Relaxed structures from a DFT study of Nd in place of Hf at the 180° domain wall on (010) in polar orthorhombic (Pca21) Hf0.5Zr0.5O2

They can include metastable forms and reference structures, such as a clean host or a free molecule. Learned potentials proposed many of the starting structures, and made any amorphous part.

The defect with the wall at one place (Hf27NdO112Zr28, charge -1), relaxed in r2SCAN+rVV10:
168
Lattice="5.0629 5.2509 0 -5.0629 5.2509 0 0.001 0.0001 35.2089" pbc="T T T"
O -1.292 1.374 0.255
O -3.839 6.497 0.257
O 1.224 6.497 0.257
O -1.292 6.625 0.255
Hf 0.008 2.8 1.165
Zr -2.525 5.07 1.17
Zr 2.537 5.07 1.17
Hf 0.008 8.051 1.166
O 1.892 3.264 2.126
O 1.892 8.516 2.127
O -0.63 4.555 2.155
O -0.63 9.806 2.155
O -0.61 1.93 2.901
O -3.154 5.891 2.926
O 1.908 5.891 2.925
O -0.61 7.181 2.901
Hf 0.038 0.168 3.866
Hf 0.038 5.419 3.866
Zr -2.494 7.699 3.858
Zr 2.57 7.699 3.858
O -1.22 3.857 4.822
O -3.767 4.005 4.819
O 1.296 4.005 4.819
O -1.22 9.107 4.822
O 1.299 1.38 5.245
O -1.218 6.482 5.242
O 3.845 6.482 5.242
O 1.299 6.631 5.245
Hf 0.042 2.793 6.188
Zr -2.49 5.073 6.195
Zr 2.573 5.073 6.195
Hf 0.042 8.044 6.188
O -3.147 3.266 7.137
O 1.915 3.266 7.138
O -0.603 4.555 7.162
O -0.602 9.806 7.162
O -0.613 1.93 7.91
O -3.154 5.889 7.938
O 1.909 5.889 7.937
O -0.614 7.181 7.91
Hf 0.027 0.174 8.889
Hf 0.027 5.425 8.889
Zr -2.506 7.695 8.884
Zr 2.557 7.695 8.884
O 1.247 3.873 9.807
O -1.269 3.996 9.81
O 3.794 3.997 9.809
O 1.247 9.123 9.806
O 1.278 1.368 10.257
O -1.238 6.501 10.26
O 3.825 6.501 10.26
O 1.278 6.619 10.257
Hf -0.015 2.8 11.194
Zr -2.544 5.07 11.201
Zr 2.519 5.07 11.201
Hf -0.014 8.05 11.194
O -1.895 3.264 12.131
O -1.895 8.514 12.13
O 0.628 4.557 12.159
O 0.626 9.809 12.157
O 0.622 1.928 12.904
O -1.895 5.897 12.927
O 3.17 5.896 12.928
O 0.624 7.178 12.902
Hf -0.023 0.167 13.895
Hf -0.024 5.419 13.895
Zr -2.555 7.704 13.89
Zr 2.509 7.701 13.89
O 1.23 3.855 14.835
O -1.286 4.013 14.829
O 3.775 4.013 14.825
O 1.231 9.104 14.826
O -1.273 1.385 15.249
O -3.819 6.481 15.24
O 1.245 6.476 15.24
O -1.273 6.638 15.244
Hf -0.017 2.792 16.221
Zr -2.553 5.08 16.23
Zr 2.517 5.078 16.234
Hf -0.017 8.046 16.22
O -1.866 3.282 17.16
O 0.661 4.537 17.201
O -1.865 8.529 17.162
O 0.639 9.808 17.17
O 0.664 1.911 17.9
O -1.841 5.916 17.923
O 3.214 5.9 17.939
O 0.682 7.151 17.884
Hf 0.011 0.157 18.932
Hf 0.002 5.431 18.916
Zr -2.537 7.709 18.917
Zr 2.549 7.701 18.913
O -1.252 4.01 19.84
O 1.273 9.104 19.753
O 1.261 3.871 19.866
O 3.802 4 19.865
O -3.785 6.495 20.243
O -1.249 1.375 20.298
O 1.259 6.512 20.268
O -1.256 6.649 20.264
Zr -2.497 5.074 21.246
Hf 0.01 8.057 21.233
Hf -0.002 2.816 21.255
Zr 2.502 5.084 21.263
O -4.297 4.531 22.025
O -1.828 3.297 22.237
O 0.601 4.628 22.185
O -1.771 8.638 22.292
O 0.762 2.052 22.903
O -1.897 5.927 23.001
O 2.956 5.975 22.984
O 0.563 7.264 23.023
Nd -0.033 0.097 23.918
Hf -0.028 5.431 23.965
Zr -2.544 7.717 24
Zr 2.483 7.723 23.992
O 1.196 3.89 24.929
O -1.293 4.035 24.955
O 3.686 3.923 25.089
O 1.274 9.016 25.099
O -1.368 1.45 25.428
O 1.194 6.457 25.363
O -1.279 6.604 25.372
O 1.281 1.336 25.466
Hf -0.035 2.799 26.316
Zr -2.566 5.087 26.345
Zr 2.47 5.09 26.344
Hf -0.057 8.012 26.362
O -1.854 3.324 27.363
O 0.645 4.538 27.352
O -1.873 8.549 27.396
O 0.63 9.797 27.363
O 0.602 1.933 28.085
O -1.883 5.92 28.09
O 3.16 5.913 28.097
O 0.645 7.157 28.069
Hf -0.06 0.171 29.031
Hf -0.052 5.415 29.04
Zr -2.597 7.705 29.041
Zr 2.492 7.712 29.026
O 1.207 3.86 30.029
O -1.304 4.021 30.033
O 3.757 4.023 30.038
O 1.212 9.103 30.022
O -1.326 1.397 30.441
O -3.875 6.473 30.444
O 1.191 6.478 30.437
O -1.322 6.64 30.437
Hf -0.057 2.793 31.372
Zr -2.59 5.08 31.374
Zr 2.475 5.085 31.375
Hf -0.055 8.046 31.365
O -1.921 3.274 32.346
O 3.14 3.273 32.345
O 0.598 4.55 32.371
O 0.6 9.799 32.371
O 0.6 1.934 33.114
O -1.921 5.889 33.141
O 3.144 5.889 33.142
O 0.602 7.184 33.111
Hf -0.038 0.175 34.07
Hf -0.039 5.427 34.069
Zr -2.568 7.696 34.062
Zr 2.494 7.696 34.063
O -1.26 3.878 35.012
O -3.808 3.993 35.016
O 1.255 3.994 35.015
O -1.26 9.129 35.012

The defect with the wall at one place (Hf27NdO112Zr28, charge -1), relaxed in r2SCAN+rVV10:
168
Lattice="5.0629 5.2509 0 -5.0629 5.2509 0 0.001 0.0001 35.2089" pbc="T T T"
O -1.215 1.37 0.207
O -3.763 6.504 0.209
O 1.3 6.504 0.209
O -1.215 6.621 0.206
Hf 0.077 2.802 1.144
Hf 0.077 8.053 1.144
Zr -2.456 5.072 1.15
Zr 2.607 5.072 1.151
O -3.105 3.265 2.079
O 1.958 3.266 2.08
O -0.566 4.559 2.108
O -0.564 9.812 2.106
O -0.56 1.93 2.853
O -3.107 5.898 2.877
O 1.958 5.899 2.876
O -0.562 7.18 2.852
Hf 0.086 0.169 3.844
Hf 0.086 5.421 3.845
Zr -2.446 7.703 3.839
Zr 2.618 7.705 3.839
O -1.167 3.856 4.784
O -3.712 4.014 4.775
O 1.349 4.015 4.778
O -1.168 9.105 4.775
O -1.182 1.232 5.189
O 1.335 1.387 5.198
O -1.182 6.477 5.19
O 1.336 6.64 5.193
Hf 0.079 2.793 6.17
Zr -2.454 5.079 6.183
Zr 2.616 5.08 6.179
Hf 0.079 8.046 6.17
O -3.135 3.278 7.112
O 1.929 3.282 7.109
O -0.577 9.808 7.12
O -0.599 4.537 7.151
O -0.602 1.911 7.849
O -0.619 7.151 7.834
O -3.152 5.9 7.888
O 1.903 5.916 7.872
Hf 0.051 0.157 8.882
Hf 0.06 5.43 8.866
Zr -2.487 7.7 8.863
Zr 2.599 7.709 8.867
O -1.211 9.103 9.703
O -1.198 3.869 9.816
O -3.74 3.999 9.814
O 1.314 4.008 9.789
O 1.311 1.373 10.247
O -1.197 6.51 10.218
O 3.847 6.494 10.192
O 1.319 6.647 10.213
Hf 0.064 2.813 11.204
Zr -2.44 5.082 11.212
Zr 2.559 5.072 11.194
Hf 0.052 8.055 11.183
O 4.362 4.53 11.973
O -0.539 4.626 12.135
O 1.891 3.294 12.186
O -3.228 3.383 12.24
O -0.699 2.049 12.854
O -2.894 5.971 12.934
O 1.96 5.923 12.951
O -0.5 7.262 12.973
Nd -4.968 5.344 13.869
Hf 0.089 5.427 13.915
Zr -2.422 7.719 13.941
Zr 2.606 7.714 13.949
O -1.134 3.887 14.878
O 1.354 4.03 14.904
O -3.624 3.918 15.038
O -1.213 9.011 15.049
O -1.133 6.452 15.312
O 1.34 6.599 15.322
O -1.22 1.332 15.416
O -3.633 6.696 15.378
Hf 0.096 2.795 16.265
Zr -2.409 5.086 16.294
Zr 2.627 5.082 16.295
Hf 0.118 8.007 16.311
O -3.129 3.293 17.346
O 1.914 3.32 17.313
O -0.584 4.534 17.302
O -0.569 9.792 17.313
O -0.54 1.929 18.035
O -3.099 5.909 18.046
O 1.944 5.916 18.04
O -0.585 7.152 18.018
Hf 0.122 0.167 18.98
Hf 0.113 5.411 18.989
Zr -2.431 7.708 18.976
Zr 2.658 7.701 18.991
O -1.146 3.856 19.979
O -3.696 4.019 19.988
O 1.365 4.018 19.982
O -1.151 9.099 19.972
O -1.126 1.219 20.393
O -1.129 6.475 20.386
O -3.675 6.644 20.391
O 1.383 6.637 20.387
Hf 0.119 2.79 21.322
Zr -2.413 5.081 21.325
Zr 2.652 5.076 21.324
Hf 0.116 8.043 21.315
O -3.078 3.27 22.295
O 1.983 3.271 22.296
O -0.536 4.547 22.321
O -0.537 9.796 22.321
O -0.538 1.931 23.064
O -3.081 5.887 23.091
O 1.984 5.886 23.09
O -0.54 7.182 23.061
Hf 0.1 0.173 24.02
Hf 0.101 5.425 24.019
Zr -2.432 7.694 24.013
Zr 2.63 7.694 24.012
O 1.323 3.876 24.962
O -1.193 3.992 24.964
O 1.323 9.127 24.962
O -1.193 9.242 24.965
O -1.162 1.244 25.416
O -1.162 6.496 25.415
O -3.709 6.623 25.413
O 1.353 6.623 25.413
Hf 0.054 2.799 26.324
Zr -2.475 5.069 26.328
Zr 2.587 5.069 26.328
Hf 0.054 8.05 26.324
O -1.83 3.264 27.285
O -4.371 4.555 27.313
O 0.691 4.555 27.313
O -1.83 8.515 27.285
O 0.672 1.931 28.06
O -1.846 5.892 28.084
O 3.216 5.892 28.084
O 0.673 7.181 28.06
Hf 0.024 0.169 29.024
Hf 0.024 5.42 29.024
Zr -2.507 7.699 29.017
Zr 2.556 7.699 29.017
O 1.283 3.858 29.98
O -1.234 4.006 29.977
O 3.829 4.006 29.977
O 1.283 9.108 29.98
O -1.236 1.381 30.403
O -3.783 6.483 30.401
O 1.28 6.483 30.401
O -1.236 6.632 30.403
Hf 0.021 2.795 31.346
Hf 0.021 8.046 31.346
Zr -2.51 5.074 31.353
Zr 2.553 5.074 31.353
O -1.853 3.268 32.296
O 0.666 4.557 32.32
O -1.853 8.519 32.296
O 0.665 9.808 32.32
O 0.677 1.932 33.068
O -1.845 5.891 33.096
O 3.217 5.891 33.096
O 0.677 7.183 33.068
Hf 0.036 0.176 34.047
Hf 0.036 5.427 34.047
Zr -2.493 7.697 34.042
Zr 2.57 7.697 34.042
O -1.183 3.875 34.965
O -3.731 3.999 34.967
O 1.332 3.999 34.968
O -1.184 9.126 34.965

The defect with the wall at one place (Hf27NdO112Zr28, charge -1), relaxed in r2SCAN+rVV10:
168
Lattice="5.0629 5.2509 0 -5.0629 5.2509 0 0.001 0.0001 35.2089" pbc="T T T"
O -1.277 1.371 0.233
O -3.824 6.498 0.236
O 1.239 6.498 0.236
O -1.277 6.621 0.233
Hf 0.021 2.8 1.157
Zr -2.512 5.069 1.162
Zr 2.551 5.069 1.162
Hf 0.021 8.051 1.157
O 1.907 3.263 2.104
O -0.615 4.557 2.132
O 1.907 8.514 2.104
O -0.615 9.808 2.132
O -0.602 1.928 2.88
O -3.146 5.894 2.904
O 1.917 5.894 2.904
O -0.602 7.179 2.88
Hf 0.047 0.168 3.857
Hf 0.047 5.419 3.857
Zr -2.484 7.7 3.851
Zr 2.579 7.7 3.851
O -1.207 3.857 4.799
O -3.753 4.007 4.796
O 1.309 4.007 4.797
O -1.207 9.108 4.799
O 1.305 1.38 5.223
O -1.212 6.484 5.22
O 3.851 6.484 5.221
O 1.305 6.631 5.223
Hf 0.052 2.796 6.179
Zr -2.48 5.074 6.187
Zr 2.583 5.074 6.186
Hf 0.053 8.047 6.179
O -3.135 3.265 7.114
O 1.926 3.266 7.116
O -0.591 4.559 7.14
O -0.591 9.811 7.139
O -0.608 1.93 7.889
O -3.15 5.893 7.915
O 1.914 5.893 7.914
O -0.609 7.181 7.887
Hf 0.033 0.175 8.88
Hf 0.033 5.427 8.88
Zr -2.5 7.699 8.876
Zr 2.563 7.697 8.875
O 1.252 3.876 9.788
O -1.264 4.001 9.787
O 3.798 4 9.784
O 1.253 9.123 9.779
O 1.283 1.371 10.235
O -1.234 6.505 10.238
O 3.83 6.505 10.242
O 1.283 6.618 10.235
Hf -0.007 2.802 11.184
Zr -2.541 5.072 11.193
Zr 2.529 5.07 11.197
Hf -0.007 8.055 11.184
O -1.892 3.262 12.101
O 0.637 4.556 12.145
O -1.891 8.509 12.103
O 0.617 9.827 12.115
O 0.627 1.93 12.887
O -1.875 5.899 12.908
O 3.18 5.882 12.924
O 0.644 7.169 12.872
Hf 0.004 0.16 13.897
Hf -0.005 5.433 13.881
Zr -2.543 7.704 13.882
Zr 2.543 7.696 13.877
O 1.271 9.11 14.71
O 1.258 3.875 14.823
O -1.255 4 14.798
O 3.799 3.991 14.822
O -3.788 6.498 15.211
O 1.257 6.514 15.236
O -1.259 6.642 15.231
O -1.252 1.368 15.265
Hf -0.003 2.813 16.215
Zr -2.499 5.07 16.206
Zr 2.5 5.08 16.224
Hf 0.008 8.054 16.193
O -4.305 4.53 16.982
O 0.596 4.626 17.144
O -1.834 3.292 17.195
O -1.777 8.632 17.249
O 0.755 2.051 17.868
O 2.949 5.967 17.949
O -1.904 5.92 17.965
O 0.557 7.263 17.986
Nd -0.034 0.093 18.879
Hf -0.029 5.427 18.926
Zr -2.546 7.713 18.96
Zr 2.482 7.718 18.953
O 1.195 3.886 19.889
O -1.293 4.029 19.915
O 3.686 3.917 20.049
O 1.274 9.011 20.06
O 1.193 6.451 20.323
O -1.279 6.599 20.333
O 1.281 1.331 20.427
O -1.369 1.445 20.389
Hf -0.034 2.795 21.276
Zr -2.565 5.082 21.305
Zr 2.472 5.086 21.305
Hf -0.056 8.006 21.322
O -1.848 3.321 22.326
O 0.65 4.531 22.316
O 0.635 9.79 22.326
O -1.867 8.547 22.36
O 0.605 1.927 23.044
O -1.88 5.917 23.049
O 0.65 7.151 23.027
O 3.163 5.91 23.056
Hf -0.06 0.165 23.991
Hf -0.052 5.41 24
Zr -2.597 7.702 24.001
Zr 2.492 7.709 23.986
O 1.208 3.851 24.997
O -1.303 4.023 25.001
O 3.758 4.024 25.007
O 1.213 9.094 24.989
O -1.326 1.401 25.398
O -3.876 6.462 25.401
O 1.191 6.467 25.394
O -1.322 6.645 25.393
Hf -0.052 2.786 26.336
Zr -2.585 5.08 26.339
Zr 2.479 5.085 26.34
Hf -0.05 8.038 26.33
O -1.887 3.288 27.333
O -1.889 8.538 27.332
O 0.633 4.527 27.359
O 0.635 9.776 27.359
O 0.623 1.911 28.056
O -1.897 5.906 28.081
O 3.169 5.907 28.082
O 0.625 7.161 28.054
Hf -0.051 0.163 29.034
Hf -0.052 5.415 29.033
Zr -2.583 7.702 29.024
Zr 2.479 7.702 29.025
O 1.211 3.849 30.011
O -1.306 4.012 30.008
O 3.757 4.012 30.008
O 1.211 9.1 30.011
O -1.317 1.386 30.421
O -3.863 6.474 30.419
O 1.199 6.474 30.419
O -1.317 6.638 30.421
Hf -0.051 2.791 31.361
Zr -2.583 5.076 31.367
Zr 2.479 5.076 31.367
Hf -0.052 8.041 31.362
O -1.917 3.27 32.325
O 3.146 3.27 32.325
O 0.601 4.55 32.349
O 0.601 9.801 32.349
O 0.613 1.93 33.092
O -1.909 5.888 33.12
O 3.154 5.888 33.12
O 0.613 7.181 33.092
Hf -0.026 0.174 34.062
Hf -0.026 5.425 34.062
Zr -2.556 7.694 34.056
Zr 2.507 7.694 34.056
O -1.245 3.874 34.991
O -3.793 3.994 34.993
O 1.27 3.994 34.993
O -1.245 9.125 34.991

The defect with the wall at one place (Hf27NdO112Zr28, charge -1), relaxed in r2SCAN+rVV10:
168
Lattice="5.0629 5.2509 0 -5.0629 5.2509 0 0.001 0.0001 35.2089" pbc="T T T"
O -1.273 1.371 0.233
O -3.82 6.499 0.235
O 1.242 6.498 0.235
O -1.273 6.622 0.233
Hf 0.025 2.8 1.157
Zr -2.508 5.069 1.162
Zr 2.555 5.069 1.162
Hf 0.025 8.051 1.157
O 1.909 3.264 2.107
O -0.613 4.555 2.135
O 1.909 8.515 2.107
O -0.613 9.806 2.135
O -0.597 1.927 2.878
O -3.141 5.895 2.902
O 1.922 5.895 2.902
O -0.597 7.178 2.878
Hf 0.056 0.166 3.857
Hf 0.056 5.418 3.857
Zr -2.475 7.701 3.85
Zr 2.588 7.701 3.85
O -1.197 3.851 4.806
O -3.744 4.012 4.804
O 1.319 4.012 4.804
O -1.197 9.102 4.807
O 1.313 1.387 5.219
O -1.203 6.477 5.217
O 3.86 6.476 5.217
O 1.313 6.638 5.219
Hf 0.058 2.791 6.184
Zr -2.473 5.077 6.191
Zr 2.589 5.077 6.191
Hf 0.058 8.041 6.184
O -3.154 3.28 7.14
O 1.907 3.281 7.141
O -0.612 4.541 7.165
O -0.614 9.79 7.167
O -0.62 1.908 7.87
O -3.162 5.914 7.895
O 1.903 5.913 7.896
O -0.618 7.159 7.871
Hf 0.059 0.166 8.882
Hf 0.06 5.414 8.884
Zr -2.471 7.705 8.879
Zr 2.591 7.705 8.879
O -1.184 3.849 9.818
O -3.736 4.016 9.81
O 1.331 4.014 9.819
O -1.187 9.101 9.825
O 1.316 1.386 10.232
O -1.198 6.481 10.232
O 3.864 6.48 10.234
O 1.317 6.63 10.233
Hf 0.066 2.793 11.212
Zr -2.464 5.072 11.216
Zr 2.603 5.072 11.219
Hf 0.073 8.047 11.21
O -3.099 3.246 12.102
O 1.933 3.269 12.136
O -0.578 4.557 12.165
O -0.578 9.806 12.171
O -0.593 1.919 12.912
O -3.141 5.897 12.922
O 1.916 5.888 12.94
O -0.602 7.172 12.901
Hf 0.051 0.165 13.932
Hf 0.037 5.431 13.909
Zr -2.494 7.702 13.9
Zr 2.581 7.689 13.889
O 1.28 9.105 14.7
O 1.265 3.887 14.822
O -1.25 3.995 14.804
O 3.804 3.983 14.822
O 1.296 1.388 15.24
O -1.232 6.517 15.26
O 3.835 6.501 15.295
O 1.286 6.631 15.267
Hf -0.005 2.818 16.218
Zr -2.502 5.056 16.215
Zr 2.496 5.076 16.23
Hf 0.001 8.059 16.193
O -4.361 4.574 16.934
O 0.558 4.646 17.128
O -1.877 3.274 17.18
O -1.82 8.61 17.231
O 0.709 2.081 17.904
O -1.945 5.904 17.987
O 2.911 5.944 17.978
O 0.525 7.29 18.005
Nd -0.035 0.094 18.88
Hf -0.037 5.434 18.93
Zr -2.559 7.713 18.966
Zr 2.477 7.71 18.963
O 1.193 3.898 19.892
O -1.294 4.024 19.911
O 3.683 3.913 20.045
O 1.273 9.016 20.06
O 1.189 6.458 20.329
O -1.282 6.596 20.338
O 1.278 1.335 20.434
O -1.368 1.439 20.396
Hf -0.036 2.797 21.277
Zr -2.566 5.083 21.306
Zr 2.47 5.086 21.304
Hf -0.06 8.009 21.323
O -1.854 3.322 22.324
O 0.645 4.534 22.316
O 0.629 9.793 22.324
O -1.873 8.548 22.357
O 0.599 1.931 23.047
O 0.643 7.155 23.03
O -1.885 5.917 23.051
O 3.157 5.91 23.059
Hf -0.062 0.168 23.991
Hf -0.054 5.412 24.001
Zr -2.6 7.704 24.002
Zr 2.49 7.71 23.987
O 1.207 3.853 24.997
O -1.304 4.023 25
O 3.757 4.025 25.006
O 1.212 9.097 24.989
O -1.327 1.402 25.399
O -3.877 6.464 25.401
O 1.19 6.469 25.394
O -1.323 6.646 25.394
Hf -0.053 2.787 26.337
Zr -2.586 5.081 26.339
Zr 2.479 5.086 26.34
Hf -0.05 8.04 26.33
O -1.888 3.29 27.332
O -1.889 8.54 27.332
O 0.633 4.528 27.359
O 0.634 9.777 27.358
O 0.623 1.912 28.057
O -1.897 5.907 28.081
O 3.169 5.908 28.082
O 0.624 7.163 28.054
Hf -0.05 0.164 29.034
Hf -0.051 5.417 29.033
Zr -2.582 7.703 29.024
Zr 2.48 7.703 29.025
O 1.212 3.85 30.01
O -1.304 4.013 30.007
O 3.759 4.013 30.008
O 1.212 9.101 30.011
O -1.315 1.387 30.421
O -3.862 6.475 30.419
O 1.201 6.475 30.418
O -1.315 6.639 30.421
Hf -0.05 2.791 31.361
Zr -2.581 5.077 31.367
Zr 2.481 5.077 31.367
Hf -0.05 8.042 31.362
O -1.914 3.271 32.325
O 3.149 3.271 32.325
O 0.604 4.551 32.349
O 0.604 9.801 32.349
O 0.616 1.931 33.092
O -1.906 5.889 33.12
O 3.157 5.889 33.12
O 0.616 7.182 33.092
Hf -0.023 0.174 34.061
Hf -0.023 5.425 34.062
Zr -2.552 7.694 34.056
Zr 2.511 7.694 34.055
O -1.241 3.875 34.991
O -3.789 3.995 34.994
O 1.274 3.995 34.994
O -1.241 9.126 34.991

The defect with the wall at one place (Hf27NdO112Zr28, charge -1), relaxed in r2SCAN+rVV10:
168
Lattice="5.0629 5.2509 0 -5.0629 5.2509 0 0.001 0.0001 35.2089" pbc="T T T"
O -1.22 1.372 0.229
O -3.768 6.5 0.231
O 1.295 6.5 0.232
O -1.22 6.623 0.229
Hf 0.076 2.801 1.153
Zr -2.457 5.071 1.158
Zr 2.606 5.071 1.158
Hf 0.076 8.052 1.153
O -3.106 3.266 2.102
O 1.957 3.266 2.102
O -0.565 4.556 2.13
O -0.565 9.807 2.13
O -0.552 1.929 2.874
O -3.097 5.895 2.898
O 1.966 5.895 2.898
O -0.552 7.18 2.874
Zr -2.434 7.702 3.846
Zr 2.629 7.702 3.846
Hf 0.097 0.168 3.852
Hf 0.097 5.419 3.852
O -1.159 3.853 4.802
O -3.705 4.013 4.799
O 1.357 4.013 4.8
O -1.159 9.104 4.802
O -1.165 1.226 5.212
O -1.165 6.476 5.212
O -3.711 6.64 5.214
O 1.352 6.64 5.214
Hf 0.093 2.791 6.179
Zr -2.438 5.079 6.186
Zr 2.625 5.079 6.187
Hf 0.093 8.042 6.179
O -3.125 3.284 7.137
O 1.937 3.285 7.138
O -0.584 4.538 7.165
O -0.582 9.791 7.162
O -0.589 1.91 7.864
O -3.135 5.914 7.889
O 1.93 5.915 7.889
O -0.591 7.16 7.863
Hf 0.087 0.164 8.877
Hf 0.088 5.416 8.878
Zr -2.444 7.705 8.873
Zr 2.619 7.708 8.872
O -1.161 3.848 9.825
O -3.706 4.021 9.815
O 1.355 4.021 9.819
O -1.162 9.097 9.816
O -1.175 1.226 10.221
O 1.341 1.39 10.229
O -1.176 6.472 10.221
O 1.342 6.643 10.224
Hf 0.088 2.791 11.208
Zr -2.446 5.079 11.22
Zr 2.624 5.08 11.217
Hf 0.087 8.045 11.207
O -3.128 3.277 12.149
O 1.938 3.28 12.146
O -0.591 4.536 12.189
O -0.569 9.808 12.157
O -0.594 1.909 12.885
O -3.145 5.899 12.924
O 1.91 5.916 12.908
O -0.613 7.149 12.869
Hf 0.061 0.156 13.919
Hf 0.069 5.43 13.902
Zr -2.478 7.697 13.899
Zr 2.607 7.708 13.903
O -1.202 9.104 14.736
O -1.189 3.872 14.849
O -3.729 3.994 14.848
O 1.323 4.003 14.816
O -1.204 1.249 15.231
O -1.185 6.515 15.256
O -3.74 6.616 15.287
O 1.33 6.644 15.252
Hf 0.08 2.814 16.238
Zr -2.421 5.079 16.246
Zr 2.575 5.066 16.223
Hf 0.066 8.059 16.22
O -0.668 9.8 16.992
O 1.933 3.275 17.19
O -0.502 4.634 17.151
O -3.201 3.379 17.269
O -0.663 2.064 17.907
O 1.972 5.904 17.989
O -2.838 5.96 17.99
O -0.472 7.283 18.026
Nd -4.928 5.345 18.894
Hf 0.07 5.437 18.951
Zr -2.419 7.733 18.978
Zr 2.605 7.671 18.977
O 1.299 3.907 19.884
O -1.19 4.008 19.907
O -1.247 9.155 20.029
O 1.406 9.011 20.075
O -1.221 1.325 20.436
O -1.151 6.492 20.369
O 1.321 6.549 20.354
O -3.634 6.691 20.428
Hf 0.062 2.803 21.274
Zr -2.458 5.071 21.309
Zr 2.583 5.077 21.308
Hf 0.055 8.008 21.323
O -1.774 3.307 22.316
O 0.723 4.547 22.303
O -4.359 4.557 22.309
O -1.793 8.537 22.339
O 0.677 1.936 23.05
O -1.813 5.905 23.07
O 3.222 5.897 23.082
O 0.713 7.168 23.051
Hf 0.023 0.169 23.991
Hf 0.033 5.413 24.002
Zr -2.512 7.7 23.999
Zr 2.575 7.706 23.993
O 1.292 3.856 24.991
O -1.219 4.018 24.997
O 3.842 4.018 25
O 1.296 9.102 24.985
O -1.24 1.398 25.403
O -3.79 6.469 25.4
O 1.277 6.473 25.401
O -1.237 6.642 25.399
Hf 0.031 2.789 26.334
Zr -2.503 5.082 26.335
Zr 2.563 5.083 26.336
Hf 0.032 8.041 26.327
O -1.811 3.289 27.329
O -1.813 8.538 27.328
O -4.353 4.53 27.354
O 0.71 4.53 27.356
O 0.696 1.913 28.056
O -1.825 5.907 28.081
O 3.24 5.908 28.081
O 0.695 7.165 28.055
Hf 0.021 0.164 29.03
Hf 0.02 5.417 29.029
Zr -2.511 7.704 29.021
Zr 2.551 7.703 29.022
O 1.281 3.851 30.007
O -1.236 4.013 30.004
O 3.827 4.013 30.004
O 1.281 9.102 30.007
O -1.247 1.387 30.419
O -3.794 6.477 30.417
O 1.269 6.477 30.417
O -1.247 6.638 30.419
Hf 0.016 2.793 31.357
Zr -2.515 5.077 31.363
Zr 2.547 5.077 31.362
Hf 0.016 8.044 31.357
O -1.853 3.271 32.32
O 0.665 4.553 32.345
O -1.853 8.522 32.321
O 0.666 9.804 32.345
O 0.674 1.932 33.089
O -1.848 5.89 33.117
O 3.214 5.89 33.117
O 0.674 7.183 33.089
Hf 0.033 0.175 34.057
Hf 0.033 5.426 34.057
Zr -2.497 7.696 34.051
Zr 2.566 7.696 34.051
O -1.188 3.876 34.987
O -3.736 3.996 34.99
O 1.327 3.996 34.99
O -1.188 9.127 34.987
